Relaxed structures from a DFT study of an interstitial O2 molecule in amorphous In-Zn oxide (In:Zn = 1:2)

They can include metastable forms and reference structures, such as a clean host or a free molecule. Learned potentials proposed many of the starting structures, and made any amorphous part.

A periodic cell (In24O84Zn48), relaxed in r2SCAN:
156
Lattice="12.4378 0 0 0 12.4378 0 0 0 12.4378" pbc="T T T"
Zn 4.304 7.597 0.009
In 12.331 12.246 0.126
In 11.447 8.27 0.163
O 2.075 0.391 0.279
O 12.224 2.01 0.285
O 10.177 12.081 0.325
O 6.732 0.714 0.734
In 1.925 2.473 0.682
O 4.55 10.775 0.759
O 7.622 10.017 0.967
Zn 10.289 5.365 1.059
Zn 8.483 1.476 1.166
Zn 6.321 11.413 1.413
O 8.474 4.683 1.45
O 9.889 7.375 1.458
O 1.59 5.739 1.641
Zn 2.981 11.752 1.58
O 3.729 3.005 1.716
Zn 5.828 3.078 1.712
Zn 7.028 5.963 1.705
Zn 1.888 7.93 1.761
O 4.051 7.546 2.048
O 12.417 8.351 2.034
Zn 11.569 2.346 2.085
In 3.659 5.309 2.081
O 2.192 10.025 2.203
Zn 4.062 9.516 2.258
Zn 10.307 11.917 2.271
O 12.308 11.91 2.256
O 11.155 4.282 2.402
O 5.64 4.904 2.495
In 8.508 8.867 2.484
O 9.969 1.4 2.649
O 7.446 2.45 2.622
O 1.082 2.495 2.705
Zn 0.392 10.104 2.876
O 7.106 7.434 3.013
Zn 11.152 7.368 3.14
In 9.108 3.632 3.187
O 3.074 0.325 3.327
In 0.684 4.758 3.328
O 9.269 10.709 3.253
O 6.046 12.027 3.267
Zn 1.082 0.512 3.354
In 3.234 2.503 3.773
Zn 5.329 7.768 3.784
Zn 6.468 1.427 3.91
O 2.787 4.649 3.94
O 4.674 9.623 4.085
O 9.651 7.934 4.16
Zn 4.479 11.658 4.306
Zn 6.051 4.637 4.438
O 12.281 6.441 4.36
Zn 7.4 11.261 4.397
O 5.224 2.793 4.495
O 8.054 4.905 4.515
O 12.048 9.718 4.633
Zn 9.54 0.893 4.728
Zn 8.154 6.855 4.78
O 9.956 2.776 4.991
O 5.221 6.34 5.072
O 2.581 7.691 5.12
O 7.786 9.61 5.128
In 9.956 9.813 5.127
O 0.559 0.602 5.178
O 7.686 0.607 5.178
O 0.284 3.905 5.228
Zn 0.751 8.204 5.208
Zn 11.808 2.169 5.354
Zn 3.297 5.931 5.402
O 10.333 11.891 5.786
O 2.901 2.06 5.869
Zn 12.345 11.319 5.86
In 3.611 9.348 5.952
Zn 2.396 0.118 6.109
Zn 8.458 3.89 6.108
O 1.78 10.507 6.18
O 4.229 11.661 6.224
In 11.752 5.596 6.251
Zn 4.699 3.024 6.428
O 6.326 4.339 6.729
O 7.822 7.047 6.725
In 1.64 3.447 6.854
O 3.432 4.648 6.922
Zn 5.957 6.345 6.906
O 0.031 7.54 6.91
O 5.41 8.886 6.974
Zn 7.35 0.893 7.062
O 9.989 4.848 7.136
In 7.504 9.163 7.099
O 12.061 2.283 7.296
O 9.825 9.475 7.26
O 8.383 2.562 7.531
O 5.6 1.659 7.667
O 7.796 11.531 7.74
O 0.652 5.105 7.768
O 12.127 11.45 7.931
In 9.931 11.625 7.915
O 2.802 8.546 8.019
Zn 11.305 8.475 8.068
In 4.455 0.021 8.246
In 10.336 2.999 8.224
Zn 8.797 6.104 8.152
Zn 1.435 7.039 8.247
In 1.654 10.326 8.313
O 2.337 12.381 8.252
In 6.631 3.5 8.616
In 0.368 0.924 8.676
Zn 3.746 5.376 8.729
O 5.242 6.634 8.735
O 1.745 2.614 8.875
In 4.693 8.694 8.923
O 10.34 1.044 9.138
O 10.2 7.138 9.071
O 7.391 8.835 9.24
O 0.295 9.07 9.393
O 5.142 10.838 9.404
Zn 7.082 10.866 9.43
O 7.674 5.194 9.541
Zn 0.884 4.273 9.572
O 4.708 3.9 9.657
O 2.142 5.933 9.74
Zn 9.287 8.753 9.677
O 11.371 3.902 9.934
O 9.877 10.662 9.874
Zn 3.23 2.687 10.074
Zn 11.783 10.693 10.133
O 7.392 2.358 10.156
Zn 6.557 6.863 10.198
Zn 10.98 5.88 10.312
O 4.151 0.969 10.424
Zn 8.912 1.125 10.428
O 2.683 10.445 10.409
O 0.441 12.388 10.513
O 7.613 12.082 10.819
Zn 2.472 12.323 10.821
O 5.127 8.46 10.987
Zn 1.439 9.179 11.148
In 6.058 1.264 11.336
Zn 4.471 10.307 11.309
O 1.998 3.693 11.444
Zn 11.066 2.859 11.499
Zn 4.915 4.524 11.451
In 8.004 4.155 11.609
O 9.56 8.705 11.641
O 9.668 5.467 11.665
O 12.21 6.56 11.663
In 1.781 5.886 11.863
In 8.883 10.745 11.888
O 9.273 2.405 12.019
O 12.307 10.105 12.014
O 6.928 6.282 12.082
O 6.115 3.306 12.247
Zn 8.639 7.129 12.184
O 2.296 7.938 12.266
O 3.886 5.689 12.41

A periodic cell (In24O86Zn48, charge -1, net moment 1 μB), relaxed in r2SCAN:
158
Lattice="12.4378 0 0 0 12.4378 0 0 0 12.4378" pbc="T T T"
O 3.886 5.676 0.029
In 12.344 12.226 0.126
O 0.814 4.48 0.217
Zn 5.091 7.242 0.178
In 11.309 8.414 0.215
O 2.115 0.248 0.331
O 12.278 1.899 0.28
O 10.123 12.126 0.37
O 6.803 0.604 0.7
In 2.005 2.366 0.689
O 4.47 10.628 0.898
O 7.606 9.991 1.032
Zn 8.531 1.435 1.133
Zn 10.299 5.332 1.089
O 8.516 4.613 1.447
Zn 6.24 11.352 1.407
O 9.865 7.356 1.498
Zn 5.835 3.076 1.721
Zn 2.957 11.65 1.695
O 3.776 3.003 1.784
Zn 1.739 8.119 1.782
Zn 7.152 5.897 1.886
O 1.716 6.16 1.885
Zn 11.632 2.416 2.042
O 4.531 7.487 2.056
O 12.258 8.531 2.061
In 3.723 5.422 2.172
O 12.314 11.939 2.284
Zn 10.319 11.972 2.309
Zn 4.037 9.329 2.351
O 11.16 4.309 2.533
O 5.69 4.866 2.548
O 2.181 9.951 2.46
O 7.467 2.403 2.589
In 8.539 8.893 2.556
O 10.027 1.467 2.658
O 1.124 2.519 2.706
Zn 0.328 10.187 3.003
O 7.256 7.385 3.128
In 9.142 3.553 3.216
Zn 11.158 7.373 3.159
In 0.736 4.828 3.334
O 9.301 10.741 3.294
O 6.049 12.02 3.26
O 3.063 0.307 3.37
Zn 1.076 0.574 3.369
In 3.276 2.507 3.788
Zn 6.474 1.415 3.893
Zn 5.506 7.783 3.889
O 2.811 4.65 3.966
O 4.723 9.583 4.142
O 9.708 7.961 4.232
Zn 4.485 11.611 4.276
O 12.302 6.479 4.375
Zn 7.4 11.27 4.405
O 5.263 2.777 4.54
Zn 6.09 4.613 4.499
O 8.105 4.88 4.508
O 12.045 9.745 4.741
Zn 9.552 0.89 4.78
Zn 8.272 6.813 4.857
O 9.959 2.757 5.056
O 5.243 6.307 5.089
O 7.781 9.619 5.142
O 0.563 0.609 5.197
O 7.689 0.613 5.181
O 0.296 3.925 5.218
O 2.586 7.671 5.181
In 9.956 9.84 5.185
Zn 0.768 8.232 5.256
Zn 11.82 2.185 5.364
Zn 3.329 5.928 5.442
O 10.331 11.903 5.827
O 2.922 2.046 5.863
Zn 12.357 11.346 5.927
In 3.643 9.321 5.983
Zn 2.417 0.1 6.09
Zn 8.462 3.901 6.146
In 11.761 5.608 6.248
O 1.801 10.476 6.21
O 4.241 11.616 6.18
Zn 4.732 3.019 6.457
O 6.394 4.357 6.742
In 1.667 3.451 6.813
O 7.873 7.036 6.77
O 3.475 4.624 6.941
Zn 5.965 6.397 6.924
O 0.005 7.54 6.922
O 5.431 8.701 6.949
Zn 7.371 0.9 7.073
In 7.498 9.158 7.12
O 10.007 4.869 7.152
O 12.08 2.314 7.3
O 9.801 9.489 7.3
O 8.404 2.564 7.57
O 5.618 1.647 7.654
O 0.747 5.159 7.715
O 7.797 11.533 7.745
O 12.127 11.511 7.943
In 9.919 11.648 7.953
O 2.802 8.501 8.058
Zn 11.283 8.469 8.079
In 10.362 3.015 8.242
Zn 8.847 6.119 8.22
Zn 1.501 7.004 8.176
O 2.371 12.402 8.214
In 4.511 12.391 8.178
In 1.699 10.339 8.335
In 6.644 3.513 8.643
In 0.415 0.953 8.682
O 1.748 2.664 8.837
Zn 3.779 5.301 8.795
O 5.231 6.592 8.754
In 4.709 8.667 8.959
O 10.219 7.16 9.147
O 5.147 10.714 9.146
O 10.374 1.063 9.159
O 7.401 8.807 9.254
O 0.234 9.169 9.309
Zn 7.022 10.843 9.434
Zn 0.902 4.318 9.52
O 4.748 3.807 9.605
O 7.686 5.211 9.607
Zn 9.296 8.793 9.707
Zn 3.362 2.408 9.802
O 2.143 5.865 9.818
O 11.413 3.954 9.898
O 9.873 10.696 9.906
Zn 11.784 10.803 10.091
O 7.421 2.378 10.184
Zn 6.574 6.822 10.176
O 4.273 0.763 10.341
Zn 8.942 1.16 10.432
O 2.626 10.33 10.41
Zn 11.084 5.973 10.456
O 0.528 12.409 10.508
O 7.619 12.097 10.753
Zn 2.583 12.202 10.889
O 5.137 8.316 11.016
Zn 1.198 9.039 11.044
In 6.091 1.225 11.331
O 2.702 3.235 11.437
O 12.412 7.122 11.433
Zn 11.132 2.893 11.529
Zn 4.476 4.103 11.575
In 7.981 4.157 11.633
O 9.63 5.583 11.686
O 9.457 8.777 11.685
Zn 3.898 9.63 11.753
In 1.926 6.248 11.905
In 8.809 10.808 11.929
O 9.315 2.441 12.014
O 12.237 10.174 11.992
O 6.086 3.282 12.249
O 6.881 6.375 12.22
Zn 8.597 7.183 12.252
O 11.949 4.615 12.357
O 2.421 8.272 12.354

A periodic cell (In24O86Zn48, charge -1, net moment 1 μB), relaxed in HSE06:
158
Lattice="12.4378 0 0 0 12.4378 0 0 0 12.4378" pbc="T T T"
O 3.863 5.669 0.021
O 0.82 4.46 0.13
In 12.343 12.226 0.126
Zn 5.063 7.239 0.18
In 11.302 8.419 0.202
O 2.103 0.237 0.342
O 12.282 1.892 0.27
O 10.14 12.104 0.36
O 6.769 0.627 0.7
In 2.013 2.341 0.697
O 4.472 10.618 0.904
O 7.63 10.012 1.043
Zn 8.5 1.46 1.134
Zn 10.256 5.379 1.134
Zn 6.241 11.36 1.407
O 8.496 4.606 1.46
O 9.854 7.387 1.495
Zn 5.834 3.088 1.713
Zn 2.951 11.632 1.696
O 3.767 2.997 1.793
Zn 1.723 8.098 1.768
Zn 7.134 5.896 1.888
O 1.693 6.131 1.87
Zn 11.623 2.431 2.018
O 12.248 8.533 2.04
O 4.5 7.473 2.058
In 3.697 5.409 2.155
O 12.315 11.938 2.281
Zn 10.318 11.98 2.298
Zn 4.032 9.322 2.354
O 11.159 4.317 2.526
O 5.663 4.875 2.538
O 2.176 9.929 2.455
O 10.014 1.477 2.635
O 7.457 2.414 2.603
In 8.54 8.905 2.559
O 1.116 2.521 2.692
Zn 0.326 10.183 2.99
O 7.254 7.402 3.118
In 9.143 3.547 3.216
Zn 11.177 7.422 3.194
In 0.722 4.837 3.347
O 9.303 10.748 3.298
O 6.046 12.01 3.272
O 3.057 0.308 3.365
Zn 1.071 0.584 3.366
In 3.273 2.513 3.785
Zn 6.469 1.41 3.894
Zn 5.493 7.765 3.879
O 2.798 4.651 3.95
O 4.706 9.567 4.149
O 9.696 7.984 4.224
Zn 4.473 11.594 4.269
O 12.294 6.473 4.392
Zn 7.414 11.286 4.412
O 5.253 2.777 4.532
Zn 6.095 4.605 4.479
O 8.112 4.873 4.504
O 12.038 9.744 4.734
Zn 9.542 0.892 4.794
Zn 8.273 6.812 4.842
O 9.974 2.75 5.041
O 5.255 6.294 5.09
O 0.57 0.596 5.199
O 7.684 0.629 5.186
O 0.313 3.927 5.227
O 2.59 7.664 5.233
O 7.796 9.642 5.164
In 9.956 9.854 5.187
Zn 0.787 8.271 5.318
Zn 11.837 2.192 5.384
Zn 3.341 5.916 5.428
O 2.913 2.055 5.845
O 10.336 11.906 5.832
Zn 12.358 11.338 5.937
In 3.654 9.311 5.998
Zn 2.408 0.102 6.082
Zn 8.483 3.91 6.15
O 1.788 10.419 6.233
O 4.209 11.608 6.173
In 11.786 5.606 6.258
Zn 4.74 3.016 6.451
In 1.686 3.452 6.811
O 6.41 4.341 6.756
O 7.884 7.026 6.764
O 3.485 4.615 6.936
Zn 5.985 6.373 6.92
O 0.007 7.527 6.948
O 5.443 8.704 6.941
Zn 7.38 0.925 7.081
In 7.51 9.138 7.111
O 10.037 4.869 7.158
O 12.087 2.314 7.318
O 9.816 9.497 7.294
O 8.422 2.583 7.582
O 5.604 1.637 7.65
O 0.777 5.157 7.699
O 7.828 11.58 7.755
O 12.127 11.523 7.95
In 9.931 11.65 7.953
O 2.836 8.51 8.097
Zn 11.288 8.473 8.092
In 10.374 3.015 8.248
Zn 8.857 6.114 8.222
Zn 1.518 7.019 8.186
O 2.37 12.394 8.199
In 4.503 12.385 8.163
In 1.724 10.334 8.348
In 6.648 3.505 8.649
In 0.43 0.948 8.677
O 5.238 6.589 8.745
O 1.759 2.658 8.826
Zn 3.784 5.295 8.788
In 4.762 8.67 8.95
O 5.15 10.723 9.118
O 10.37 1.075 9.162
O 10.202 7.177 9.156
O 7.394 8.858 9.217
O 0.25 9.185 9.311
Zn 7.028 10.875 9.411
Zn 0.895 4.309 9.492
O 4.761 3.816 9.608
O 7.694 5.186 9.618
Zn 9.272 8.812 9.702
Zn 3.38 2.412 9.793
O 2.14 5.853 9.817
O 11.409 3.961 9.903
O 9.88 10.705 9.903
Zn 11.79 10.817 10.083
O 7.399 2.352 10.174
Zn 6.513 6.721 10.213
O 4.286 0.757 10.329
Zn 8.922 1.141 10.418
O 2.628 10.359 10.424
Zn 11.054 5.98 10.467
O 0.527 12.428 10.509
O 7.615 12.08 10.783
Zn 2.583 12.226 10.897
O 5.121 8.305 11.007
Zn 1.204 9.079 11.057
In 6.085 1.223 11.327
O 12.396 7.111 11.447
Zn 11.121 2.862 11.514
O 2.742 3.166 11.457
Zn 4.471 4.084 11.588
In 7.994 4.144 11.64
O 9.618 5.574 11.705
O 9.455 8.783 11.68
Zn 3.906 9.637 11.739
In 1.923 6.267 11.883
In 8.822 10.804 11.929
O 9.3 2.436 12.001
O 12.23 10.178 11.991
O 6.106 3.292 12.242
O 6.868 6.396 12.226
Zn 8.597 7.185 12.247
O 2.416 8.267 12.345
O 11.981 4.593 12.368

A periodic cell (In24O84Zn48), relaxed in HSE06:
156
Lattice="12.4378 0 0 0 12.4378 0 0 0 12.4378" pbc="T T T"
In 12.334 12.242 0.124
In 11.443 8.275 0.161
O 2.063 0.398 0.285
O 12.219 2.003 0.274
O 10.197 12.06 0.314
O 6.714 0.724 0.728
In 1.913 2.471 0.685
O 4.552 10.766 0.764
O 7.65 10.034 0.982
Zn 10.267 5.383 1.091
Zn 8.458 1.505 1.159
Zn 6.321 11.417 1.411
O 8.467 4.682 1.467
O 9.889 7.391 1.46
O 1.579 5.729 1.637
Zn 2.982 11.749 1.571
O 3.712 3.008 1.714
Zn 5.821 3.094 1.706
Zn 7.019 5.967 1.704
Zn 1.877 7.93 1.739
O 4.045 7.538 2.041
O 12.408 8.357 2.025
Zn 11.553 2.356 2.062
In 3.641 5.307 2.07
O 2.188 10.023 2.198
O 12.309 11.913 2.25
Zn 4.047 9.503 2.261
Zn 10.305 11.923 2.26
O 11.145 4.28 2.414
O 5.619 4.917 2.483
In 8.516 8.876 2.489
O 9.952 1.404 2.631
O 7.435 2.463 2.628
O 1.07 2.501 2.695
Zn 0.387 10.106 2.872
O 7.114 7.448 3.008
In 9.103 3.625 3.193
Zn 11.166 7.398 3.165
O 3.071 0.335 3.318
Zn 1.08 0.527 3.348
In 0.677 4.755 3.329
O 9.278 10.709 3.26
O 6.049 12.018 3.276
In 3.234 2.51 3.766
Zn 5.329 7.76 3.779
Zn 6.469 1.422 3.908
O 2.779 4.651 3.923
O 4.656 9.613 4.09
O 9.647 7.952 4.158
Zn 4.468 11.648 4.295
Zn 6.054 4.633 4.418
O 12.277 6.425 4.368
Zn 7.41 11.27 4.409
O 5.216 2.794 4.484
O 8.057 4.897 4.516
O 12.045 9.709 4.636
Zn 9.532 0.889 4.735
Zn 8.162 6.852 4.773
O 9.966 2.766 4.979
O 5.232 6.332 5.071
In 9.955 9.821 5.133
O 0.564 0.591 5.176
O 7.681 0.618 5.187
O 0.304 3.903 5.231
O 2.587 7.689 5.161
Zn 0.757 8.209 5.243
O 7.799 9.626 5.153
Zn 11.825 2.175 5.37
Zn 3.307 5.923 5.391
O 10.334 11.888 5.793
O 2.894 2.07 5.851
Zn 12.346 11.313 5.865
In 3.614 9.347 5.961
Zn 2.391 0.121 6.104
Zn 8.477 3.889 6.113
O 1.779 10.481 6.197
O 4.21 11.665 6.216
In 11.776 5.581 6.256
Zn 4.705 3.014 6.421
O 6.336 4.317 6.743
O 7.826 7.039 6.725
In 1.657 3.447 6.854
O 3.44 4.643 6.92
Zn 5.974 6.311 6.904
O 0.027 7.517 6.925
O 5.413 8.921 6.98
Zn 7.357 0.904 7.075
O 10.014 4.844 7.136
In 7.507 9.145 7.099
O 12.066 2.28 7.31
O 9.833 9.476 7.258
O 8.396 2.573 7.547
O 5.589 1.645 7.671
O 0.675 5.094 7.755
O 7.821 11.552 7.752
O 12.132 11.461 7.935
In 9.941 11.62 7.918
O 2.815 8.558 8.043
Zn 11.306 8.468 8.07
In 4.451 0.009 8.233
In 10.346 2.992 8.226
Zn 8.815 6.098 8.152
O 2.342 12.377 8.248
Zn 1.444 7.048 8.257
In 1.664 10.33 8.317
In 6.631 3.493 8.623
In 0.378 0.918 8.672
Zn 3.75 5.372 8.73
O 5.244 6.639 8.723
O 1.75 2.606 8.867
In 4.709 8.698 8.915
O 10.332 1.048 9.137
O 10.194 7.145 9.085
O 7.393 8.843 9.226
O 0.303 9.087 9.38
O 5.141 10.847 9.393
Zn 7.083 10.878 9.418
O 7.678 5.179 9.546
Zn 0.882 4.26 9.559
O 4.71 3.902 9.662
O 2.135 5.92 9.743
Zn 9.283 8.766 9.681
O 11.368 3.904 9.928
O 9.884 10.665 9.872
O 7.362 2.335 10.146
Zn 3.231 2.686 10.07
Zn 11.789 10.7 10.132
Zn 6.553 6.852 10.19
Zn 10.973 5.881 10.33
O 4.153 0.974 10.441
Zn 8.889 1.115 10.412
O 2.683 10.46 10.417
O 0.438 12.402 10.513
O 7.611 12.064 10.836
Zn 2.467 12.332 10.826
O 5.113 8.457 10.972
Zn 1.442 9.185 11.142
In 6.051 1.265 11.337
Zn 4.468 10.3 11.304
Zn 11.056 2.837 11.481
O 1.996 3.686 11.457
Zn 4.909 4.511 11.461
In 8.006 4.165 11.61
O 9.563 8.716 11.644
O 9.67 5.458 11.684
O 12.215 6.582 11.659
In 1.771 5.88 11.86
In 8.892 10.746 11.89
O 9.255 2.413 11.999
O 12.311 10.1 12.011
O 6.939 6.293 12.076
O 6.133 3.315 12.243
Zn 8.656 7.13 12.188
O 2.289 7.925 12.252
O 3.871 5.678 12.408
Zn 4.288 7.582 12.43

A periodic cell (In24O84Zn48), relaxed in r2SCAN:
156
Lattice="12.4378 0 0 0 12.4378 0 0 0 12.4378" pbc="T T T"
In 11.368 8.319 0.148
In 12.332 12.271 0.091
O 12.289 2.048 0.215
Zn 5.096 7.319 0.184
O 2.099 0.335 0.291
O 10.151 12.141 0.321
O 6.758 0.644 0.694
In 2.01 2.429 0.654
O 4.467 10.65 0.869
Zn 10.269 5.374 1.047
O 7.619 10.011 0.977
Zn 8.497 1.447 1.121
O 8.485 4.629 1.426
Zn 6.246 11.364 1.378
O 9.851 7.375 1.46
O 1.652 5.947 1.649
Zn 2.951 11.688 1.636
O 3.769 3.015 1.727
Zn 5.842 3.086 1.7
Zn 1.762 8.031 1.661
Zn 7.134 5.921 1.861
Zn 11.616 2.395 2.014
O 4.421 7.511 2.043
O 12.308 8.447 2.007
In 3.713 5.404 2.114
O 12.312 11.953 2.226
Zn 3.998 9.381 2.35
O 2.148 9.952 2.303
Zn 10.31 11.974 2.268
O 11.192 4.322 2.365
O 5.678 4.879 2.524
In 8.53 8.906 2.511
O 10.014 1.471 2.617
O 7.458 2.414 2.581
O 1.112 2.535 2.657
Zn 0.322 10.156 2.897
O 7.213 7.424 3.088
Zn 11.144 7.38 3.127
In 9.131 3.578 3.173
O 6.042 12.031 3.236
O 3.056 0.328 3.324
Zn 1.073 0.565 3.333
In 0.712 4.811 3.288
O 9.29 10.755 3.255
In 3.255 2.525 3.76
Zn 6.456 1.428 3.88
O 2.792 4.68 3.911
Zn 5.458 7.802 3.856
O 4.696 9.614 4.127
O 9.691 7.97 4.189
O 12.3 6.473 4.326
Zn 4.481 11.644 4.266
Zn 7.4 11.29 4.376
O 5.237 2.796 4.508
Zn 6.075 4.635 4.475
O 8.095 4.898 4.485
O 12.037 9.759 4.654
Zn 9.543 0.91 4.757
Zn 8.24 6.84 4.818
O 9.963 2.784 5.001
O 5.226 6.329 5.067
O 2.575 7.697 5.132
O 7.786 9.643 5.114
In 9.955 9.851 5.143
O 0.552 0.619 5.156
O 7.682 0.634 5.161
O 0.288 3.933 5.187
Zn 0.76 8.258 5.205
Zn 11.817 2.194 5.335
Zn 3.306 5.948 5.401
O 2.893 2.077 5.845
O 10.336 11.919 5.798
Zn 12.346 11.348 5.878
In 3.62 9.345 5.967
Zn 2.387 0.125 6.066
Zn 8.456 3.918 6.117
In 11.758 5.624 6.212
O 1.767 10.494 6.181
O 4.204 11.66 6.165
Zn 4.704 3.048 6.426
O 6.363 4.38 6.728
O 7.853 7.061 6.734
In 1.637 3.466 6.82
O 3.44 4.65 6.909
Zn 5.948 6.43 6.896
O 0.007 7.564 6.88
O 5.421 8.765 6.931
Zn 7.356 0.93 7.051
O 10.002 4.884 7.136
In 7.492 9.188 7.087
O 12.072 2.315 7.276
O 9.806 9.504 7.266
O 8.397 2.592 7.547
O 5.6 1.686 7.639
O 0.693 5.159 7.714
O 7.802 11.574 7.728
O 12.116 11.489 7.935
In 9.918 11.659 7.921
Zn 11.275 8.475 8.043
O 2.808 8.554 8.025
In 4.462 0.021 8.163
In 10.36 3.041 8.218
Zn 8.806 6.129 8.176
Zn 1.471 7.055 8.162
O 2.333 12.414 8.209
In 1.668 10.349 8.307
In 6.613 3.532 8.621
In 0.38 0.952 8.672
Zn 3.762 5.373 8.729
O 5.222 6.645 8.722
O 1.701 2.673 8.871
In 4.718 8.736 8.938
O 10.192 7.17 9.099
O 10.379 1.101 9.157
O 7.38 8.863 9.216
O 5.125 10.808 9.16
O 0.245 9.111 9.336
Zn 7.012 10.893 9.406
Zn 0.902 4.36 9.538
O 4.686 3.868 9.612
O 7.657 5.23 9.589
O 2.139 5.952 9.738
Zn 9.268 8.806 9.663
Zn 3.253 2.568 9.928
O 11.413 3.972 9.937
O 9.865 10.709 9.875
Zn 11.769 10.765 10.088
O 7.384 2.388 10.157
Zn 6.538 6.84 10.167
O 4.176 0.914 10.387
Zn 8.905 1.161 10.393
Zn 10.999 5.937 10.355
O 2.648 10.373 10.399
O 0.498 12.399 10.499
O 7.614 12.11 10.761
Zn 2.562 12.238 10.848
O 5.159 8.36 10.994
Zn 1.263 9.114 11.041
In 6.062 1.235 11.315
Zn 11.066 2.87 11.461
O 2.352 3.689 11.487
Zn 4.531 4.227 11.524
In 7.956 4.159 11.615
O 12.299 6.684 11.627
O 9.514 8.755 11.631
O 9.631 5.528 11.665
Zn 3.911 9.647 11.732
In 1.928 6.075 11.851
In 8.846 10.797 11.887
O 9.279 2.438 11.994
O 12.243 10.144 11.981
O 6.053 3.298 12.223
O 6.88 6.417 12.202
Zn 8.607 7.189 12.206
O 2.389 8.165 12.242
O 3.953 5.739 12.436

A periodic cell (In24O86Zn48, charge -2), relaxed in r2SCAN:
158
Lattice="12.4378 0 0 0 12.4378 0 0 0 12.4378" pbc="T T T"
In 0.03 12.336 0.074
O 2.126 0.564 0.222
O 12.175 2.123 0.278
In 11.418 8.503 0.34
In 1.845 2.721 0.665
O 4.53 10.89 0.729
O 6.332 0.996 0.816
Zn 8.221 1.651 0.934
O 9.841 0.569 1.106
Zn 10.366 5.346 1.094
O 7.482 10.144 1.053
O 1.546 5.031 1.344
O 8.443 4.777 1.437
O 10.295 10.067 1.397
Zn 6.297 11.588 1.437
O 10.03 7.25 1.519
O 3.784 3.025 1.627
Zn 5.84 3.023 1.585
Zn 2.949 11.888 1.554
Zn 7.051 6.109 1.75
Zn 2.058 8.194 1.74
In 3.651 5.268 1.987
O 4.034 7.572 2.026
Zn 11.472 2.189 2.086
O 0.184 8.279 2.105
O 0.055 11.889 2.124
Zn 4.192 9.628 2.214
O 2.295 10.133 2.257
O 11.069 4.114 2.383
O 5.672 4.915 2.364
In 8.654 9.138 2.482
O 7.614 2.424 2.608
Zn 10.518 11.767 2.563
O 1.161 2.473 2.719
Zn 0.421 10.11 2.846
O 7.177 7.625 2.962
In 9.053 3.826 3.242
Zn 11.191 7.461 3.19
O 3.073 0.371 3.318
In 0.635 4.637 3.257
O 6.032 12.134 3.312
Zn 1 0.565 3.399
O 10.941 1.116 3.567
O 9.06 11.028 3.572
In 3.258 2.526 3.674
Zn 5.404 7.844 3.759
O 2.772 4.726 3.856
Zn 6.546 1.508 3.961
O 4.727 9.669 4.061
O 9.674 8.111 4.166
Zn 6.021 4.745 4.334
O 12.195 6.283 4.251
Zn 4.432 11.713 4.266
O 5.263 2.896 4.395
O 7.975 5.124 4.506
Zn 7.284 11.281 4.52
O 11.96 9.852 4.583
Zn 8.139 7.076 4.796
Zn 9.435 0.908 4.882
O 9.663 2.9 5.023
O 5.214 6.416 5.043
O 2.553 7.754 5.054
Zn 11.694 2.098 5.211
O 0.224 3.816 5.167
In 9.876 9.932 5.242
O 0.723 0.542 5.283
O 7.587 0.632 5.34
Zn 3.262 6.002 5.32
O 7.698 9.608 5.267
Zn 0.811 8.52 5.357
O 2.962 2.162 5.78
In 3.64 9.354 5.924
Zn 12.32 11.366 5.904
O 10.317 11.95 5.992
Zn 2.455 0.226 6.09
Zn 8.355 3.989 6.12
In 11.712 5.582 6.159
O 1.675 10.264 6.176
O 4.141 11.609 6.186
Zn 4.708 3.104 6.35
In 1.617 3.472 6.737
O 6.314 4.375 6.756
O 3.397 4.738 6.849
O 7.805 7.092 6.783
O 12.405 7.544 6.824
Zn 5.954 6.366 6.904
O 5.38 8.922 7.029
O 9.968 4.896 7.123
O 11.953 2.244 7.186
In 7.472 9.202 7.236
Zn 7.338 0.929 7.25
O 9.79 9.494 7.358
O 5.49 1.676 7.531
O 8.357 2.64 7.579
O 0.625 5.113 7.682
O 7.76 11.536 7.924
O 2.783 8.496 8.015
O 12.141 11.423 7.986
In 9.912 11.652 8.042
Zn 11.288 8.445 8.063
In 4.468 0.017 8.222
In 10.32 3.035 8.207
Zn 8.791 6.104 8.18
Zn 1.387 7.027 8.167
O 2.339 12.36 8.154
In 1.656 10.31 8.296
In 0.353 0.941 8.577
In 6.597 3.464 8.643
O 1.71 2.621 8.714
Zn 3.733 5.421 8.667
O 5.258 6.66 8.767
In 4.626 8.707 8.953
O 10.182 7.145 9.083
O 10.313 1.088 9.167
O 7.396 8.826 9.347
O 0.292 9.038 9.35
O 5.164 10.863 9.426
Zn 0.865 4.269 9.502
O 4.65 3.891 9.56
O 7.663 5.131 9.569
O 2.112 5.96 9.678
Zn 9.326 8.798 9.718
Zn 7.111 10.878 9.658
O 7.13 1.801 9.772
O 11.373 3.949 9.914
Zn 3.17 2.661 9.954
O 9.912 10.701 9.98
Zn 11.838 10.721 10.114
Zn 6.595 7.025 10.22
O 4.067 0.953 10.315
O 0.487 0.036 10.447
Zn 8.833 1.027 10.426
Zn 11.059 5.995 10.365
O 2.672 10.421 10.37
Zn 2.459 12.32 10.795
O 5.119 8.514 10.999
Zn 1.413 9.08 11.075
O 7.622 11.98 11.149
In 5.93 1.226 11.283
O 2.023 3.689 11.264
Zn 4.454 10.356 11.311
Zn 4.821 4.494 11.357
Zn 10.948 2.888 11.474
In 7.983 4.403 11.639
O 12.267 6.824 11.635
O 9.555 8.674 11.629
O 9.78 5.483 11.697
O 9.058 2.56 11.785
In 1.741 5.917 11.8
O 0.007 10.196 11.953
O 6.165 3.368 12.055
O 6.993 6.414 12.077
O 10.274 0.071 12.209
In 9.033 10.693 12.15
O 3.881 5.712 12.339
Zn 8.757 7.136 12.33
O 2.348 7.941 12.262
Zn 4.339 7.597 12.435
